Relaxed crystal structures

Sr6ZrO8 (Fm-3m), relaxed in r2SCAN0:
{"group": "Fm-3m", "cell": {"a": 10.103}, "sites": [["Sr", "24d", 0, 0.25, 0.25], ["Zr", "4a", 0, 0, 0], ["O", "8c", 0.25, 0.25, 0.25], ["O", "24e", 0.2105, 0, 0]]}

RbSr23Zr4O32 (Cmmm), relaxed in r2SCAN0:
{"group": "Cmmm", "cell": {"a": 14.313, "b": 14.43, "c": 10.066}, "sites": [["Rb", "2a", 0, 0, 0], ["Sr", "2b", 0.5, 0, 0], ["Sr", "2c", 0.5, 0, 0.5], ["Sr", "2d", 0, 0, 0.5], ["Sr", "4e", 0.25, 0.25, 0], ["Sr", "4f", 0.25, 0.25, 0.5], ["Sr", "16r", 0.1249, 0.3759, 0.2496], ["Sr", "16r", 0.1266, 0.1275, 0.2477], ["Zr", "4h", 0.2489, 0, 0.5], ["Zr", "4i", 0, 0.2523, 0], ["O", "4k", 0, 0, 0.27], ["O", "4l", 0, 0.5, 0.2512], ["O", "8m", 0.25, 0.25, 0.2517], ["O", "8n", 0, 0.2504, 0.2124], ["O", "8o", 0.2484, 0, 0.2881], ["O", "8p", 0.105, 0.3583, 0], ["O", "8p", 0.1085, 0.1546, 0], ["O", "8q", 0.1446, 0.1052, 0.5], ["O", "8q", 0.1457, 0.3958, 0.5]]}

Sr23YZr4O32 (Cmmm), relaxed in r2SCAN0:
{"group": "Cmmm", "cell": {"a": 14.175, "b": 14.318, "c": 10.092}, "sites": [["Sr", "2a", 0, 0, 0], ["Sr", "2b", 0.5, 0, 0], ["Sr", "2c", 0.5, 0, 0.5], ["Sr", "4e", 0.25, 0.25, 0], ["Sr", "4f", 0.25, 0.25, 0.5], ["Sr", "16r", 0.1244, 0.126, 0.25], ["Sr", "16r", 0.1256, 0.3755, 0.2492], ["Y", "2d", 0, 0, 0.5], ["Zr", "4h", 0.2473, 0, 0.5], ["Zr", "4i", 0, 0.2504, 0], ["O", "4k", 0, 0, 0.2688], ["O", "4l", 0, 0.5, 0.2512], ["O", "8m", 0.25, 0.25, 0.252], ["O", "8n", 0, 0.2507, 0.2103], ["O", "8o", 0.2478, 0, 0.2907], ["O", "8p", 0.1048, 0.1434, 0], ["O", "8p", 0.1059, 0.3552, 0], ["O", "8q", 0.1319, 0.1005, 0.5], ["O", "8q", 0.1492, 0.395, 0.5]]}

TlSr23Zr4O32 (Cmmm), relaxed in r2SCAN0:
{"group": "Cmmm", "cell": {"a": 14.295, "b": 14.304, "c": 10.079}, "sites": [["Tl", "2a", 0, 0, 0], ["Sr", "2b", 0.5, 0, 0], ["Sr", "2c", 0.5, 0, 0.5], ["Sr", "2d", 0, 0, 0.5], ["Sr", "4e", 0.25, 0.25, 0], ["Sr", "4f", 0.25, 0.25, 0.5], ["Sr", "16r", 0.1241, 0.1252, 0.2471], ["Sr", "16r", 0.1252, 0.375, 0.2508], ["Zr", "4g", 0.2511, 0, 0], ["Zr", "4j", 0, 0.2495, 0.5], ["O", "4k", 0, 0, 0.2518], ["O", "4l", 0, 0.5, 0.25], ["O", "8m", 0.25, 0.25, 0.2497], ["O", "8n", 0, 0.2503, 0.2889], ["O", "8o", 0.2494, 0, 0.2103], ["O", "8p", 0.1447, 0.3951, 0], ["O", "8p", 0.1467, 0.1072, 0], ["O", "8q", 0.1049, 0.1446, 0.5], ["O", "8q", 0.1052, 0.3552, 0.5]]}

Sr23YbZr4O32 (Cmmm), relaxed in r2SCAN:
{"group": "Cmmm", "cell": {"a": 14.265, "b": 14.36, "c": 10.123}, "sites": [["Sr", "2a", 0, 0, 0], ["Sr", "2b", 0.5, 0, 0], ["Sr", "2c", 0.5, 0, 0.5], ["Sr", "4e", 0.25, 0.25, 0], ["Sr", "4f", 0.25, 0.25, 0.5], ["Sr", "16r", 0.1237, 0.1252, 0.2519], ["Sr", "16r", 0.1257, 0.3753, 0.2497], ["Yb", "2d", 0, 0, 0.5], ["Zr", "4h", 0.2473, 0, 0.5], ["Zr", "4i", 0, 0.2502, 0], ["O", "4k", 0, 0, 0.2589], ["O", "4l", 0, 0.5, 0.2505], ["O", "8m", 0.25, 0.25, 0.2512], ["O", "8n", 0, 0.2511, 0.2111], ["O", "8o", 0.2488, 0, 0.2893], ["O", "8p", 0.1051, 0.144, 0], ["O", "8p", 0.1061, 0.3557, 0], ["O", "8q", 0.1382, 0.1036, 0.5], ["O", "8q", 0.1467, 0.3946, 0.5]]}

RaSr23Zr4O32 (Cmmm), relaxed in r2SCAN:
{"group": "Cmmm", "cell": {"a": 14.343, "b": 14.471, "c": 10.196}, "sites": [["Ra", "2a", 0, 0, 0], ["Sr", "2b", 0.5, 0, 0], ["Sr", "2c", 0.5, 0, 0.5], ["Sr", "2d", 0, 0, 0.5], ["Sr", "4e", 0.25, 0.25, 0], ["Sr", "4f", 0.25, 0.25, 0.5], ["Sr", "16r", 0.125, 0.1269, 0.2532], ["Sr", "16r", 0.1254, 0.3759, 0.2497], ["Zr", "4h", 0.2499, 0, 0.5], ["Zr", "4i", 0, 0.2544, 0], ["O", "4k", 0, 0, 0.2614], ["O", "4l", 0, 0.5, 0.2507], ["O", "8m", 0.25, 0.25, 0.2518], ["O", "8n", 0, 0.2518, 0.211], ["O", "8o", 0.2486, 0, 0.2895], ["O", "8p", 0.1056, 0.3586, 0], ["O", "8p", 0.1076, 0.1528, 0], ["O", "8q", 0.1453, 0.1061, 0.5], ["O", "8q", 0.1448, 0.3953, 0.5]]}

Sr23Zr4TiO32 (Cmmm), relaxed in r2SCAN:
{"group": "Cmmm", "cell": {"a": 14.15, "b": 14.377, "c": 10.114}, "sites": [["Sr", "2a", 0, 0, 0], ["Sr", "2b", 0.5, 0, 0], ["Sr", "2c", 0.5, 0, 0.5], ["Sr", "4e", 0.25, 0.25, 0], ["Sr", "4f", 0.25, 0.25, 0.5], ["Sr", "16r", 0.1212, 0.1245, 0.2544], ["Sr", "16r", 0.1267, 0.3756, 0.2488], ["Zr", "4h", 0.2444, 0, 0.5], ["Zr", "4i", 0, 0.2503, 0], ["Ti", "2d", 0, 0, 0.5], ["O", "4k", 0, 0, 0.2554], ["O", "4l", 0, 0.5, 0.2516], ["O", "8m", 0.25, 0.25, 0.2531], ["O", "8n", 0, 0.2525, 0.2114], ["O", "8o", 0.2472, 0, 0.2901], ["O", "8p", 0.1052, 0.1448, 0], ["O", "8p", 0.1067, 0.3565, 0], ["O", "8q", 0.1297, 0.0997, 0.5], ["O", "8q", 0.1497, 0.3946, 0.5]]}

Sr23LuZr4O32 (Cmmm), relaxed in r2SCAN:
{"group": "Cmmm", "cell": {"a": 14.197, "b": 14.382, "c": 10.118}, "sites": [["Sr", "2a", 0, 0, 0], ["Sr", "2b", 0.5, 0, 0], ["Sr", "2c", 0.5, 0, 0.5], ["Sr", "4e", 0.25, 0.25, 0], ["Sr", "4f", 0.25, 0.25, 0.5], ["Sr", "16r", 0.1237, 0.1259, 0.2512], ["Sr", "16r", 0.1259, 0.3756, 0.2492], ["Lu", "2d", 0, 0, 0.5], ["Zr", "4h", 0.2463, 0, 0.5], ["Zr", "4i", 0, 0.2504, 0], ["O", "4k", 0, 0, 0.2721], ["O", "4l", 0, 0.5, 0.2511], ["O", "8m", 0.25, 0.25, 0.2527], ["O", "8n", 0, 0.2511, 0.2111], ["O", "8o", 0.2474, 0, 0.29], ["O", "8p", 0.1051, 0.143, 0], ["O", "8p", 0.1064, 0.3555, 0], ["O", "8q", 0.129, 0.0998, 0.5], ["O", "8q", 0.1494, 0.3948, 0.5]]}

Sr23YZr4O32 (Cmmm), relaxed in r2SCAN:
{"group": "Cmmm", "cell": {"a": 14.223, "b": 14.376, "c": 10.129}, "sites": [["Sr", "2a", 0, 0, 0], ["Sr", "2b", 0.5, 0, 0], ["Sr", "2c", 0.5, 0, 0.5], ["Sr", "4e", 0.25, 0.25, 0], ["Sr", "4f", 0.25, 0.25, 0.5], ["Sr", "16r", 0.1242, 0.1259, 0.2502], ["Sr", "16r", 0.1257, 0.3755, 0.2492], ["Y", "2d", 0, 0, 0.5], ["Zr", "4h", 0.2474, 0, 0.5], ["Zr", "4i", 0, 0.2503, 0], ["O", "4k", 0, 0, 0.2674], ["O", "4l", 0, 0.5, 0.2508], ["O", "8m", 0.25, 0.25, 0.2523], ["O", "8n", 0, 0.251, 0.2111], ["O", "8o", 0.2479, 0, 0.2898], ["O", "8p", 0.1053, 0.1433, 0], ["O", "8p", 0.1063, 0.3555, 0], ["O", "8q", 0.1318, 0.1008, 0.5], ["O", "8q", 0.1484, 0.3947, 0.5]]}

BaSr23Zr4O32 (Cmmm), relaxed in r2SCAN0:
{"group": "Cmmm", "cell": {"a": 14.283, "b": 14.371, "c": 10.135}, "sites": [["Ba", "2a", 0, 0, 0], ["Sr", "2b", 0.5, 0, 0], ["Sr", "2c", 0.5, 0, 0.5], ["Sr", "2d", 0, 0, 0.5], ["Sr", "4e", 0.25, 0.25, 0], ["Sr", "4f", 0.25, 0.25, 0.5], ["Sr", "16r", 0.125, 0.1263, 0.2521], ["Sr", "16r", 0.1253, 0.3756, 0.2498], ["Zr", "4h", 0.2499, 0, 0.5], ["Zr", "4i", 0, 0.2529, 0], ["O", "4k", 0, 0, 0.2577], ["O", "4l", 0, 0.5, 0.2505], ["O", "8m", 0.25, 0.25, 0.2512], ["O", "8n", 0, 0.2512, 0.2106], ["O", "8o", 0.249, 0, 0.2898], ["O", "8p", 0.1054, 0.3574, 0], ["O", "8p", 0.1067, 0.1504, 0], ["O", "8q", 0.1452, 0.1057, 0.5], ["O", "8q", 0.145, 0.3953, 0.5]]}

Sr23ScZr4O32 (Cmmm), relaxed in r2SCAN0:
{"group": "Cmmm", "cell": {"a": 14.091, "b": 14.334, "c": 10.063}, "sites": [["Sr", "2a", 0, 0, 0], ["Sr", "2b", 0.5, 0, 0], ["Sr", "2c", 0.5, 0, 0.5], ["Sr", "4e", 0.25, 0.25, 0], ["Sr", "4f", 0.25, 0.25, 0.5], ["Sr", "16r", 0.1225, 0.1258, 0.2532], ["Sr", "16r", 0.1264, 0.3759, 0.249], ["Sc", "2d", 0, 0, 0.5], ["Zr", "4h", 0.2439, 0, 0.5], ["Zr", "4i", 0, 0.2504, 0], ["O", "4k", 0, 0, 0.2803], ["O", "4l", 0, 0.5, 0.2516], ["O", "8m", 0.25, 0.25, 0.2531], ["O", "8n", 0, 0.2516, 0.2108], ["O", "8o", 0.2463, 0, 0.2906], ["O", "8p", 0.1044, 0.1429, 0], ["O", "8p", 0.1063, 0.3554, 0], ["O", "8q", 0.1257, 0.0977, 0.5], ["O", "8q", 0.1515, 0.3951, 0.5]]}

Sr23InZr4O32 (Cmmm), relaxed in r2SCAN0:
{"group": "Cmmm", "cell": {"a": 14.26, "b": 14.299, "c": 10.074}, "sites": [["Sr", "2a", 0, 0, 0], ["Sr", "2b", 0.5, 0, 0], ["Sr", "2c", 0.5, 0, 0.5], ["Sr", "4e", 0.25, 0.25, 0], ["Sr", "4f", 0.25, 0.25, 0.5], ["Sr", "16r", 0.1237, 0.1251, 0.2531], ["Sr", "16r", 0.1254, 0.3751, 0.2493], ["In", "2d", 0, 0, 0.5], ["Zr", "4h", 0.2497, 0, 0.5], ["Zr", "4i", 0, 0.2497, 0], ["O", "4k", 0, 0, 0.2533], ["O", "4l", 0, 0.5, 0.2502], ["O", "8m", 0.25, 0.25, 0.2508], ["O", "8n", 0, 0.2507, 0.211], ["O", "8o", 0.2492, 0, 0.2897], ["O", "8p", 0.1049, 0.1444, 0], ["O", "8p", 0.1055, 0.3553, 0], ["O", "8q", 0.1433, 0.1052, 0.5], ["O", "8q", 0.1455, 0.3949, 0.5]]}

KSr23Zr4O32 (Cmmm), relaxed in r2SCAN0:
{"group": "Cmmm", "cell": {"a": 14.259, "b": 14.357, "c": 10.129}, "sites": [["K", "2a", 0, 0, 0], ["Sr", "2b", 0.5, 0, 0], ["Sr", "2c", 0.5, 0, 0.5], ["Sr", "2d", 0, 0, 0.5], ["Sr", "4e", 0.25, 0.25, 0], ["Sr", "4f", 0.25, 0.25, 0.5], ["Sr", "16r", 0.1234, 0.1238, 0.2498], ["Sr", "16r", 0.1256, 0.3752, 0.2516], ["Zr", "4h", 0.2494, 0, 0.5], ["Zr", "4i", 0, 0.2558, 0], ["O", "4k", 0, 0, 0.2602], ["O", "4l", 0, 0.5, 0.2501], ["O", "8m", 0.25, 0.25, 0.2498], ["O", "8n", 0, 0.2514, 0.2092], ["O", "8o", 0.2495, 0, 0.2895], ["O", "8p", 0.1057, 0.3576, 0], ["O", "8p", 0.1081, 0.1522, 0], ["O", "8q", 0.1445, 0.3951, 0.5], ["O", "8q", 0.1456, 0.1057, 0.5]]}

Sr23CaZr4O32 (Cmmm), relaxed in r2SCAN0:
{"group": "Cmmm", "cell": {"a": 14.222, "b": 14.294, "c": 10.078}, "sites": [["Sr", "2a", 0, 0, 0], ["Sr", "2b", 0.5, 0, 0], ["Sr", "2c", 0.5, 0, 0.5], ["Sr", "4e", 0.25, 0.25, 0], ["Sr", "4f", 0.25, 0.25, 0.5], ["Sr", "16r", 0.1238, 0.125, 0.2521], ["Sr", "16r", 0.1256, 0.3753, 0.2498], ["Ca", "2d", 0, 0, 0.5], ["Zr", "4h", 0.2476, 0, 0.5], ["Zr", "4i", 0, 0.25, 0], ["O", "4k", 0, 0, 0.2575], ["O", "4l", 0, 0.5, 0.2504], ["O", "8m", 0.25, 0.25, 0.251], ["O", "8n", 0, 0.2508, 0.2108], ["O", "8o", 0.249, 0, 0.2895], ["O", "8p", 0.1049, 0.1443, 0], ["O", "8p", 0.1057, 0.3554, 0], ["O", "8q", 0.14, 0.1036, 0.5], ["O", "8q", 0.1465, 0.3947, 0.5]]}
